Relaxed structures from a DFT study of these cases:
- solid In(py)Br3; molecular crystal, 8 formula units per primitive cell
- gaseous In(py)Br3; 8 formula units per primitive cell

They can include metastable forms, forms that only their symmetry keeps from distorting, and reference structures, such as a clean host or a free molecule. Many lattices were held, and may come from another functional.

The crystal (InC5H5NBr3), relaxed in rev-vdW-DF2 with the lattice free:
{"group": "Pbca", "cell": {"a": 11.314, "b": 13.644, "c": 13.261}, "sites": [["Br", "8c", 0.0534, 0.7355, 0.3415], ["Br", "8c", 0.1334, 0.0669, 0.9306], ["Br", "8c", 0.2292, 0.6701, 0.6054], ["C", "8c", 0.0147, 0.5123, 0.146], ["C", "8c", 0.0436, 0.5984, 0.096], ["C", "8c", 0.0924, 0.0069, 0.3019], ["C", "8c", 0.1333, 0.1718, 0.3534], ["C", "8c", 0.1674, 0.0879, 0.3017], ["H", "8c", 0.0757, 0.0496, 0.6439], ["H", "8c", 0.1173, 0.56, 0.762], ["H", "8c", 0.1268, 0.6064, 0.0547], ["H", "8c", 0.1888, 0.2373, 0.355], ["H", "8c", 0.2481, 0.5871, 0.2621], ["In", "8c", 0.0286, 0.6848, 0.5223], ["N", "8c", 0.0298, 0.1765, 0.4034]]}

A free molecule (3 Br, 5 C, 5 H, 1 In and 1 N atoms), relaxed in rev-vdW-DF2:
15
pbc="F F F"
H 0.859 2.434 2.211
H 2.576 1.441 0.663
H -1.499 1.562 2.113
H 1.865 -0.379 -0.914
H -2.04 -0.263 0.476
Br -2.589 -3.035 -0.601
Br -1.348 -0.472 -3.749
Br 1.465 -3.156 -2.043
C 0.586 1.644 1.509
C 1.541 1.098 0.653
C -0.723 1.165 1.458
C 1.158 0.094 -0.229
C -1.035 0.159 0.551
N -0.108 -0.36 -0.274
In -0.707 -1.933 -1.825
